Relaxed structures from a DFT study of interstitial H near the interface of amorphous HfO2 on amorphous InGaZn4O7

They can include metastable forms and reference structures, such as a clean host or a free molecule. Learned potentials proposed many of the starting structures, and made any amorphous part.

A periodic cell (Ga11HHf40In11O157Zn44, net moment 1 μB), relaxed in r2SCAN:
264
Lattice="11 0 0 0 11 0 0 0 26.5684" pbc="T T T"
O 4.389 8.59 0.138
O 10.946 7.098 0.555
O 2.948 6.448 0.67
In 1.492 2.5 0.849
O 6.765 8.947 0.932
O 9.716 9.479 0.873
Zn 7.342 7.093 1.125
Zn 0.147 10.774 1.06
O 6.179 5.53 1.313
Zn 5.911 1.777 1.448
O 1.879 9.952 1.4
O 1.283 4.456 1.478
Zn 2.872 8.344 1.475
O 5.185 10.963 1.518
In 7.989 10.488 1.597
O 10.875 1.557 2.016
Zn 4.437 5.998 1.98
Zn 3.333 0.042 2.123
Zn 10.176 7.917 2.18
O 7.816 1.432 2.288
O 2.647 1.84 2.468
Zn 5.534 9.125 2.539
O 5.43 3.218 2.609
O 8.922 4.117 2.651
Zn 6.949 4.354 2.684
Ga 9.314 2.351 2.756
O 8.433 7.247 2.777
O 4.237 7.775 2.882
Zn 1.486 5.161 3.219
O 3.468 5.386 3.598
O 0.133 6.506 3.635
O 7.054 9.951 3.584
Zn 0.998 1.828 3.708
In 3.749 3.193 3.749
O 10.284 9.17 3.886
O 4.008 10.55 3.972
In 9.072 5.7 4.101
Zn 5.791 0.219 4.398
O 1.728 3.506 4.43
O 9.969 1.866 4.495
Zn 8.225 8.692 4.452
O 7.123 4.872 4.61
Ga 3.617 6.995 4.633
O 2.208 8.345 4.565
Zn 10.164 10.933 4.694
Ga 0.422 7.953 4.753
O 5.036 2.027 5.04
O 1.296 0.286 5.076
Ga 2.765 10.021 5.146
Zn 6.378 3.344 5.416
O 8.311 7.195 5.649
O 5.074 7.38 5.699
O 10.085 4.948 5.841
Zn 1.085 4.681 5.902
Zn 9.576 3.057 6.074
Zn 6.547 6.141 6.062
O 8.918 10.364 6.072
O 2.428 6.09 6.203
O 6.009 10.82 6.4
Ga 1.219 1.331 6.628
O 0.133 7.943 6.57
O 7.779 2.398 6.703
Zn 4.717 1.317 6.801
O 5.322 4.483 6.814
Zn 5.353 8.947 6.802
Ga 7.706 0.477 6.889
O 0.478 2.973 6.901
O 3.303 9.492 6.877
In 9.501 6.558 7.288
O 2.886 1.143 7.408
Zn 10.211 9.562 7.352
Zn 3.735 5.323 7.509
Zn 2.052 7.736 7.463
O 0.126 0.292 7.701
O 7.654 5.533 7.909
In 6.588 3.673 8.324
O 6.296 8.332 8.416
Ga 2.745 10.474 8.478
O 5.263 2.017 8.567
O 7.749 0.207 8.701
Zn 0.596 3.824 8.679
O 10.698 5.538 8.707
O 3.469 6.923 8.75
O 9.448 8.375 8.756
O 2.538 4.21 8.939
O 1.522 9.121 8.861
Zn 3.343 2.437 9.212
Ga 0.323 0.907 9.431
Zn 5.848 0.47 9.568
In 6.779 6.489 9.558
O 4.251 10.254 9.642
Zn 4.598 8.296 9.672
O 2.11 0.813 9.833
O 10.638 2.546 9.814
In 7.76 9.308 9.824
O 5.519 4.852 9.908
Zn 8.547 1.228 10.291
O 7.675 3.065 10.295
In 0.005 8.924 10.289
In 2.678 5.845 10.383
Ga 10.314 5.912 10.433
O 10.156 10.893 10.39
H 6.893 2.733 10.766
O 8.487 6.115 10.861
O 0.766 7.009 10.913
O 6.279 8.034 10.939
O 7.033 0.027 11.086
O 3.973 2.261 11.096
Zn 4.97 3.891 11.413
In 3.373 0.068 11.534
O 9.11 8.828 11.508
O 3.734 7.367 11.576
Zn 8.49 4.327 11.695
O 10.499 4.569 11.718
Zn 10.726 2.615 11.775
O 1.563 9.937 11.952
O 2.381 4.755 12.19
O 9.085 1.585 12.335
Zn 2.108 8.152 12.251
Zn 9.46 10.618 12.273
Zn 2.625 2.722 12.438
Zn 8.294 7.398 12.523
Ga 5.203 8.026 12.568
O 4.785 9.84 12.614
Zn 6.461 10.848 12.931
O 0.959 1.874 13.02
Zn 0.547 5.491 13.127
O 5.078 4.117 13.294
O 6.554 7.037 13.419
O 3.681 0.984 13.475
O 8.176 4.111 13.569
O 1.434 7.173 13.743
Zn 1.056 10.903 13.724
O 6.532 1.655 13.834
Ga 8.278 2.276 13.896
Zn 3.399 5.04 13.867
O 9.58 6.654 13.859
O 10.222 9.988 13.927
Zn 6.507 5.121 13.993
Zn 10.734 8.134 14.345
O 7.185 9.6 14.282
O 2.881 3.184 14.445
O 4.5 8.15 14.628
Zn 4.091 10.288 14.577
Hf 4.777 2.238 14.714
O 10.918 4.307 14.663
O 2.212 9.746 14.901
Hf 1.057 2.689 15.048
O 9.35 1.567 15.221
Hf 9.267 5.279 15.373
Hf 2.58 7.743 15.442
Hf 8.751 10.325 15.404
Hf 6.514 7.859 15.525
O 0.965 0.837 15.625
O 3.001 5.77 15.581
O 7.261 5.91 15.629
O 4.748 0.69 16.03
O 5.03 3.766 16.093
O 0.635 7.95 16.146
O 8.474 8.338 16.116
O 8.18 3.768 16.241
O 7.528 0.481 16.539
O 10.238 9.997 16.676
O 1.792 3.297 16.849
Hf 1.309 10.275 16.896
O 5.375 6.585 17.015
O 5.846 9.121 16.975
O 9.816 6.025 17.142
Hf 3.343 4.617 17.241
O 2.903 8.764 17.204
Hf 8.724 2.077 17.253
Hf 6.582 4.714 17.396
Hf 10.113 8.022 17.503
Hf 5.84 0.08 17.677
O 1.94 0.691 18.11
O 10.235 3.511 18.076
Hf 4.478 7.915 18.208
O 10.151 1.029 18.318
O 7.224 2.864 18.344
O 2.992 6.245 18.413
Hf 0.887 2.289 18.55
O 4.891 4.281 18.558
O 7.675 5.8 18.747
O 0.358 9.361 18.664
O 8.743 8.651 18.927
O 7.493 0.29 19.006
O 4.744 9.871 18.979
O 5.077 1.484 19.218
O 2.32 3.807 19.223
Hf 9.559 5.105 19.209
O 0.26 6.811 19.32
Hf 9.346 10.593 19.588
O 5.623 7.409 19.852
Hf 4.185 3.22 20.134
Hf 1.816 5.662 20.148
Hf 7.202 1.98 20.336
Hf 7.652 7.681 20.321
O 8.644 3.622 20.39
Hf 1.067 8.774 20.417
O 0.624 1.987 20.543
O 2.39 10.309 20.593
Hf 4.351 10.957 20.574
O 2.712 7.552 20.715
O 10.935 4.653 20.756
O 8.974 1.109 20.86
O 8.962 6.385 20.959
O 5.896 3.4 21.134
O 10.865 10.335 21.069
O 3.335 1.656 21.212
O 3.552 4.963 21.239
O 8.34 9.503 21.289
O 6.158 0.506 21.439
Hf 10 2.731 21.596
Hf 4.684 7.354 21.701
Hf 1.579 0.715 21.881
O 4.703 9.428 21.904
O 10.951 7.957 22.069
O 6.702 7.974 22.179
O 1.387 5.89 22.349
Hf 10.193 5.888 22.514
O 5.756 5.864 22.645
O 7.855 2.523 22.679
Hf 6.588 10.026 22.732
O 1.701 3.179 22.94
Hf 9.894 9.85 22.875
O 10.823 1.127 22.969
Hf 6.537 4.05 23.002
O 1.602 9.701 23.027
O 10.287 3.927 23.225
Hf 2.914 4.609 23.177
O 3.58 7.273 23.394
O 8.269 5.465 23.471
Hf 1.548 7.681 23.465
O 4.614 3.455 23.642
O 8.282 10.869 23.563
O 2.372 0.949 23.811
O 8.843 8.24 23.783
Hf 7.102 7.064 24.115
O 5.725 0.577 24.235
Hf 0.52 2.438 24.515
O 10.953 6.707 24.482
O 6.068 8.878 24.516
Hf 7.752 1.479 24.672
O 10.762 9.675 24.77
Hf 4.067 1.851 24.869
Zn 9.129 4.121 24.929
O 2.445 5.651 24.867
O 7.174 3.549 24.992
Hf 1.839 10.399 25.046
O 9.536 2.074 25.133
O 5.594 6.085 25.258
O 2.131 8.375 25.294
Hf 3.902 7.127 25.496
O 2.395 2.908 25.568
O 10.977 4.089 25.748
Hf 9.846 8.085 25.658
O 3.669 0.005 25.787
O 8.18 6.993 25.922
O 0.817 0.875 26.058
Hf 5.563 10.155 26.085
O 7.297 0.349 26.314
Zn 5.901 4.375 26.285
O 5.1 2.579 26.398
Hf 1.086 5.626 26.419

A periodic cell (Ga11HHf40In11O157Zn44, charge +1), relaxed in r2SCAN:
264
Lattice="11 0 0 0 11 0 0 0 26.5684" pbc="T T T"
O 4.383 8.617 0.149
O 10.953 7.104 0.545
O 2.953 6.475 0.663
In 1.448 2.509 0.85
O 6.768 8.966 0.93
O 9.725 9.48 0.886
Zn 7.321 7.107 1.098
Zn 0.17 10.765 1.06
O 6.174 5.541 1.322
Zn 5.907 1.8 1.42
Zn 2.851 8.36 1.438
O 1.29 4.473 1.488
O 5.177 10.987 1.503
O 1.85 9.946 1.582
In 7.995 10.51 1.568
O 10.856 1.557 2.044
Zn 4.423 6.019 1.962
Zn 3.338 0.069 2.127
Zn 10.179 7.913 2.162
O 7.794 1.432 2.32
O 2.624 1.856 2.474
Zn 5.517 9.178 2.508
O 5.417 3.231 2.603
O 8.912 4.114 2.672
Zn 6.936 4.366 2.691
Ga 9.297 2.346 2.776
O 8.436 7.236 2.775
O 4.244 7.804 2.882
Zn 1.485 5.179 3.226
O 3.462 5.423 3.623
O 0.133 6.537 3.639
O 7.069 9.959 3.592
Zn 0.989 1.811 3.719
In 3.732 3.21 3.726
O 10.231 9.193 3.959
O 4.057 10.578 3.969
In 9.075 5.691 4.104
Zn 5.843 0.262 4.396
O 1.714 3.509 4.449
Zn 8.182 8.604 4.355
O 9.928 1.864 4.533
O 7.123 4.875 4.629
Ga 3.66 7.065 4.59
O 2.219 8.368 4.667
Ga 0.418 7.983 4.755
Zn 10.049 10.942 4.759
O 5.037 2.059 5.034
O 1.304 0.316 5.112
Ga 2.792 10.077 5.134
Zn 6.349 3.377 5.456
O 8.284 7.199 5.665
O 5.069 7.422 5.728
Zn 1.06 4.654 5.929
O 10.063 4.955 5.853
Zn 9.553 3.068 6.099
Zn 6.532 6.163 6.07
O 2.393 6.051 6.26
O 8.942 10.474 6.294
O 6.087 10.907 6.43
O 0.1 7.898 6.567
Ga 1.185 1.364 6.654
Zn 5.429 9.04 6.728
Zn 4.679 1.308 6.763
O 7.784 2.467 6.819
O 5.356 4.547 6.839
O 3.473 9.698 6.832
O 0.42 2.985 6.954
Ga 7.71 0.577 7.063
In 9.478 6.543 7.298
Zn 10.316 9.543 7.349
O 2.858 1.26 7.441
Zn 3.71 5.274 7.497
Zn 2.011 7.575 7.484
O 0.184 0.268 7.756
O 7.618 5.598 7.997
In 6.58 3.724 8.388
O 6.407 8.408 8.377
Ga 2.758 10.546 8.41
O 5.239 2.098 8.467
O 10.662 5.56 8.743
O 1.649 9.08 8.681
Zn 0.545 3.84 8.758
O 3.477 6.898 8.828
O 9.595 8.355 8.815
O 2.511 4.167 8.878
O 7.657 0.341 8.951
Zn 3.297 2.416 9.189
Zn 4.597 8.386 9.431
Ga 0.23 0.886 9.494
Zn 5.694 0.665 9.636
In 6.678 6.477 9.635
In 7.91 9.319 9.59
O 4.258 10.308 9.581
O 10.518 2.509 9.831
O 2.032 0.733 9.856
O 5.252 4.911 9.949
In 0.33 8.982 10.228
Zn 8.3 1.611 10.437
O 7.36 3.324 10.404
In 3.205 5.515 10.441
Ga 10.246 6.009 10.448
O 10.158 10.684 10.391
O 8.425 6.316 10.898
O 5.81 7.86 10.871
O 4.036 2.152 11.002
O 0.516 7.156 11.108
Zn 5.503 3.472 11.323
O 6.577 0.665 11.386
In 3.393 10.989 11.527
Zn 8.374 4.436 11.684
O 10.366 4.603 11.667
O 8.171 9.252 11.663
Zn 10.757 2.699 11.804
O 1.659 9.749 11.875
O 2.182 4.54 12.035
H 6.382 1.285 12.14
O 3.594 6.757 12.191
Zn 9.471 10.679 12.223
O 9.085 1.629 12.27
Zn 2.052 7.941 12.313
Zn 2.71 2.638 12.384
O 4.712 9.637 12.546
Zn 8.216 7.481 12.586
Ga 5.046 7.804 12.63
Zn 6.602 10.142 12.64
O 0.981 1.791 12.944
O 5.085 4.044 13.131
Zn 0.549 5.413 13.056
O 3.709 0.901 13.424
O 6.496 6.979 13.442
O 8.172 4.144 13.569
Zn 3.414 5.09 13.599
Zn 1.051 10.855 13.709
O 6.536 1.734 13.783
O 1.332 7.062 13.835
O 10.191 9.93 13.82
Ga 8.272 2.305 13.881
O 9.48 6.707 13.857
Zn 6.425 5.036 14.035
O 2.919 3.171 14.363
Zn 10.722 8.1 14.384
O 7.133 9.528 14.355
O 10.893 4.254 14.594
Zn 4.11 10.231 14.565
Hf 4.801 2.206 14.668
O 4.494 8.165 14.714
O 2.187 9.669 14.84
Hf 1.11 2.68 14.983
O 9.331 1.51 15.159
Hf 9.257 5.272 15.329
O 3.074 5.719 15.433
Hf 8.735 10.313 15.372
Hf 2.568 7.678 15.467
O 1.007 0.825 15.563
O 7.247 5.874 15.634
Hf 6.489 7.815 15.564
O 4.761 0.657 15.999
O 5.093 3.754 16.01
O 8.464 8.328 16.136
O 8.208 3.743 16.208
O 0.643 7.932 16.186
O 7.534 0.449 16.533
O 10.258 9.984 16.586
O 1.808 3.296 16.793
Hf 1.314 10.261 16.864
O 5.344 6.552 17.022
O 5.857 9.08 17.027
Hf 3.37 4.613 17.119
O 9.815 6.014 17.115
Hf 8.726 2.057 17.217
O 2.897 8.778 17.195
Hf 6.591 4.689 17.379
Hf 10.086 8.018 17.482
Hf 5.834 0.055 17.664
O 1.93 0.693 18.07
O 10.236 3.498 18.063
Hf 4.451 7.906 18.218
O 10.146 1.013 18.281
O 7.235 2.846 18.317
O 2.947 6.218 18.292
Hf 0.892 2.295 18.52
O 4.873 4.244 18.489
O 0.316 9.395 18.644
O 7.672 5.785 18.724
O 8.739 8.659 18.923
O 7.482 0.275 19
O 4.718 9.87 18.974
O 5.079 1.478 19.204
O 2.303 3.792 19.205
Hf 9.548 5.092 19.182
O 0.27 6.841 19.315
Hf 9.35 10.597 19.568
O 5.633 7.404 19.839
Hf 4.172 3.218 20.09
Hf 1.828 5.664 20.078
Hf 7.191 1.971 20.312
Hf 7.651 7.691 20.312
O 8.633 3.622 20.373
Hf 1.057 8.762 20.371
O 0.611 1.987 20.518
O 2.757 7.564 20.582
O 2.378 10.304 20.557
Hf 4.339 10.961 20.559
O 10.932 4.662 20.735
O 8.968 1.109 20.845
O 8.964 6.389 20.931
O 5.885 3.403 21.105
O 10.864 10.333 21.054
O 3.314 1.661 21.181
O 3.562 4.993 21.181
O 8.334 9.506 21.29
O 6.147 0.509 21.434
Hf 9.991 2.73 21.574
Hf 4.676 7.368 21.672
Hf 1.566 0.704 21.838
O 4.69 9.433 21.895
O 10.94 7.977 22.062
O 6.691 7.976 22.172
O 1.398 5.942 22.304
Hf 10.209 5.885 22.462
O 7.852 2.525 22.668
O 5.723 5.869 22.652
Hf 6.568 10.033 22.727
Hf 9.866 9.859 22.846
O 10.827 1.144 22.949
O 1.73 3.263 22.966
Hf 6.533 4.055 22.969
O 1.63 9.716 23.001
Hf 2.956 4.684 23.139
O 10.293 3.933 23.206
O 8.264 5.477 23.436
O 3.549 7.277 23.36
Hf 1.52 7.705 23.466
O 4.615 3.471 23.631
O 8.265 10.876 23.56
O 2.349 0.996 23.783
O 8.821 8.256 23.785
Hf 7.096 7.063 24.098
O 5.709 0.58 24.24
Hf 0.534 2.468 24.485
O 10.948 6.706 24.476
O 6.028 8.872 24.514
Hf 7.754 1.502 24.652
O 10.769 9.662 24.734
Hf 4.048 1.883 24.86
Zn 9.13 4.137 24.899
O 2.456 5.674 24.865
O 7.171 3.57 24.971
Hf 1.826 10.429 24.99
O 9.539 2.088 25.109
O 5.586 6.11 25.267
O 2.138 8.414 25.289
Hf 3.904 7.168 25.471
O 2.384 2.905 25.597
Hf 9.843 8.083 25.635
O 3.644 0.021 25.774
O 10.976 4.096 25.75
O 8.18 6.99 25.914
O 0.809 0.864 26.065
Hf 5.548 10.183 26.061
O 7.284 0.381 26.313
Zn 5.898 4.397 26.262
O 5.097 2.604 26.386
Hf 1.092 5.628 26.407

A periodic cell (Ga11HHf40In11O157Zn44, charge +1), relaxed in r2SCAN:
264
Lattice="11 0 0 0 11 0 0 0 26.5684" pbc="T T T"
O 4.396 8.609 0.141
O 10.958 7.101 0.55
O 2.963 6.462 0.658
In 1.474 2.495 0.855
O 6.783 8.957 0.919
O 9.723 9.478 0.878
Zn 7.342 7.093 1.111
Zn 0.162 10.768 1.053
O 6.188 5.532 1.325
Zn 5.909 1.78 1.427
Zn 2.866 8.351 1.449
O 1.292 4.46 1.477
O 1.87 9.952 1.481
O 5.178 10.965 1.531
In 7.997 10.498 1.59
O 10.854 1.553 2.03
Zn 4.431 5.989 1.964
Zn 3.334 0.042 2.156
Zn 10.163 7.9 2.174
O 7.793 1.418 2.333
O 2.627 1.836 2.483
Zn 5.544 9.126 2.505
O 5.379 3.234 2.555
O 8.892 4.099 2.682
Zn 6.912 4.336 2.717
Ga 9.297 2.337 2.788
O 8.423 7.232 2.789
O 4.247 7.783 2.871
Zn 1.47 5.149 3.225
O 3.449 5.398 3.606
O 7.048 9.935 3.595
Zn 0.985 1.807 3.714
In 3.742 3.194 3.742
O 0.106 6.478 3.653
O 10.247 9.151 3.917
O 3.997 10.569 4.02
In 9.042 5.676 4.121
Zn 5.8 0.235 4.378
O 1.722 3.491 4.449
Zn 8.202 8.639 4.431
O 9.954 1.849 4.529
O 7.092 4.839 4.646
Ga 3.624 7.029 4.58
O 2.187 8.33 4.557
Zn 10.113 10.913 4.729
Ga 0.4 7.932 4.755
O 5.059 2.058 5.028
O 1.256 0.268 5.089
Ga 2.728 10.011 5.154
Zn 6.411 3.329 5.558
O 8.275 7.168 5.676
O 5.042 7.342 5.713
Zn 1.041 4.655 5.911
O 10.045 4.923 5.865
Zn 9.55 3.031 6.127
Zn 6.532 6.112 6.1
O 8.902 10.359 6.151
O 2.361 6.064 6.251
O 5.999 10.837 6.407
Ga 1.174 1.338 6.626
O 0.093 7.905 6.567
Zn 4.66 1.318 6.75
Zn 5.351 8.974 6.685
O 7.783 2.364 6.775
O 0.456 2.978 6.943
O 5.349 4.481 6.916
O 3.276 9.454 6.87
Ga 7.69 0.471 6.952
In 9.479 6.525 7.31
O 2.845 1.1 7.377
Zn 3.697 5.29 7.439
Zn 10.245 9.535 7.367
Zn 1.978 7.65 7.52
O 0.095 0.297 7.712
O 7.647 5.492 7.976
O 6.346 8.338 8.297
Ga 2.648 10.448 8.433
O 5.198 2 8.512
In 6.472 3.69 8.561
Zn 0.639 3.876 8.725
O 10.712 5.575 8.748
O 7.662 0.201 8.8
O 3.449 6.895 8.808
O 9.443 8.361 8.773
O 1.436 9.09 8.82
O 2.611 4.105 8.883
Zn 3.329 2.33 9.237
Ga 0.243 0.942 9.437
Zn 4.612 8.329 9.389
Zn 5.722 0.418 9.48
In 6.747 6.489 9.559
O 4.168 10.213 9.566
In 7.743 9.277 9.716
O 2.041 0.776 9.819
O 10.643 2.597 9.828
O 5.365 4.994 10.033
In 10.967 8.98 10.321
Zn 8.346 1.378 10.384
In 3.301 5.487 10.395
O 10.087 10.901 10.386
O 7.372 3.11 10.464
Ga 10.251 5.933 10.462
O 6.059 8.047 10.805
O 8.409 6.184 10.884
O 4.045 2.016 11.115
O 0.445 7.157 11.147
O 6.667 0.441 11.188
O 8.765 8.981 11.533
In 3.309 10.971 11.526
Zn 5.896 2.366 11.683
Zn 8.331 4.343 11.669
O 10.348 4.574 11.732
Zn 10.758 2.672 11.793
H 5.378 4.747 11.892
O 1.563 9.805 11.921
O 2.216 4.644 12.02
O 3.699 6.887 12.057
Zn 2.062 7.964 12.167
O 9.078 1.629 12.316
Zn 2.73 2.757 12.326
Zn 9.414 10.676 12.263
Ga 5.187 7.904 12.498
O 4.683 9.672 12.527
Zn 8.27 7.406 12.568
O 5.177 4.33 12.761
Zn 6.367 10.672 12.9
O 1.056 1.857 12.952
Zn 0.47 5.531 13.058
Zn 3.405 5.239 13.522
O 6.508 7.029 13.452
O 3.755 0.838 13.55
O 8.119 4.154 13.599
O 6.446 1.805 13.653
Zn 1.028 10.914 13.713
O 1.405 7.147 13.78
Ga 8.268 2.328 13.874
O 9.573 6.688 13.858
O 10.206 9.994 13.87
Zn 6.373 4.992 14.191
O 3.07 3.232 14.289
Zn 10.761 8.159 14.337
O 7.126 9.645 14.298
Zn 4.04 10.17 14.549
O 10.947 4.28 14.632
Hf 4.768 2.127 14.795
O 4.491 8.249 14.792
O 2.124 9.739 14.906
Hf 1.224 2.761 14.958
O 9.267 1.522 15.169
Hf 9.296 5.294 15.352
O 3.116 5.786 15.365
Hf 8.743 10.348 15.38
Hf 2.55 7.737 15.466
Hf 6.489 7.861 15.545
O 0.992 0.944 15.6
O 7.31 5.954 15.664
O 5.284 3.896 15.771
O 8.463 8.381 16.103
O 4.745 0.752 16.177
O 8.243 3.781 16.235
O 0.628 7.909 16.167
O 7.528 0.478 16.552
O 10.273 10.019 16.597
O 1.947 3.364 16.764
Hf 1.318 10.334 16.891
O 5.324 6.546 17.013
Hf 3.434 4.75 17.088
O 9.817 6.051 17.134
O 5.885 9.095 17.052
Hf 8.751 2.079 17.235
O 2.886 8.825 17.224
Hf 6.654 4.726 17.385
Hf 10.093 8.06 17.475
Hf 5.884 0.068 17.746
O 1.976 0.749 18.08
O 10.287 3.541 18.051
Hf 4.467 7.951 18.212
O 10.179 1.046 18.287
O 7.269 2.878 18.332
O 2.957 6.263 18.287
O 4.895 4.173 18.373
Hf 0.935 2.354 18.514
O 7.69 5.819 18.737
O 0.328 9.424 18.652
O 8.744 8.694 18.916
O 7.526 0.31 19.027
O 4.75 9.88 19.018
O 5.122 1.488 19.238
O 2.317 3.83 19.223
Hf 9.581 5.13 19.191
O 0.288 6.863 19.316
Hf 9.393 10.621 19.585
O 5.641 7.417 19.833
Hf 4.189 3.231 20.067
Hf 1.83 5.679 20.111
Hf 7.667 7.716 20.313
Hf 7.222 2.002 20.352
O 8.671 3.65 20.373
Hf 1.081 8.783 20.38
O 0.644 2.01 20.504
O 2.768 7.581 20.599
O 2.402 10.329 20.57
Hf 4.363 10.983 20.596
O 10.96 4.686 20.732
O 9.008 1.136 20.855
O 8.986 6.417 20.93
O 5.898 3.45 21.082
O 10.894 10.355 21.066
O 3.34 1.698 21.178
O 3.583 5.004 21.176
O 8.367 9.524 21.292
O 6.177 0.525 21.452
Hf 10.035 2.757 21.568
Hf 4.695 7.386 21.678
Hf 1.586 0.732 21.849
O 4.709 9.452 21.919
O 10.964 7.99 22.058
O 6.712 7.994 22.167
O 1.414 5.945 22.305
Hf 10.21 5.912 22.485
O 7.838 2.538 22.645
O 5.74 5.89 22.649
Hf 6.597 10.044 22.744
O 10.848 1.166 22.945
Hf 9.894 9.871 22.86
O 1.737 3.255 22.955
Hf 6.54 4.075 22.971
O 1.639 9.725 23.013
Hf 2.964 4.679 23.136
O 10.303 3.956 23.201
O 8.275 5.494 23.431
O 3.569 7.282 23.364
Hf 1.542 7.713 23.468
O 4.628 3.475 23.624
O 8.293 10.894 23.567
O 2.374 0.992 23.786
O 8.842 8.265 23.784
Hf 7.11 7.076 24.107
O 5.732 0.58 24.235
Hf 0.546 2.471 24.496
O 10.959 6.718 24.469
O 6.06 8.884 24.518
Hf 7.754 1.509 24.666
O 10.784 9.673 24.747
Hf 4.068 1.883 24.858
Zn 9.143 4.144 24.9
O 2.461 5.669 24.856
O 7.192 3.584 24.963
Hf 1.85 10.428 25.013
O 9.546 2.096 25.098
O 5.603 6.108 25.262
O 2.149 8.407 25.29
Hf 3.914 7.154 25.477
O 2.405 2.907 25.596
Hf 9.855 8.093 25.648
O 10.987 4.104 25.737
O 3.67 0.026 25.775
O 8.194 6.993 25.914
O 0.817 0.878 26.054
Hf 5.563 10.178 26.075
O 7.294 0.385 26.324
Zn 5.923 4.394 26.275
O 5.138 2.59 26.368
Hf 1.103 5.629 26.411
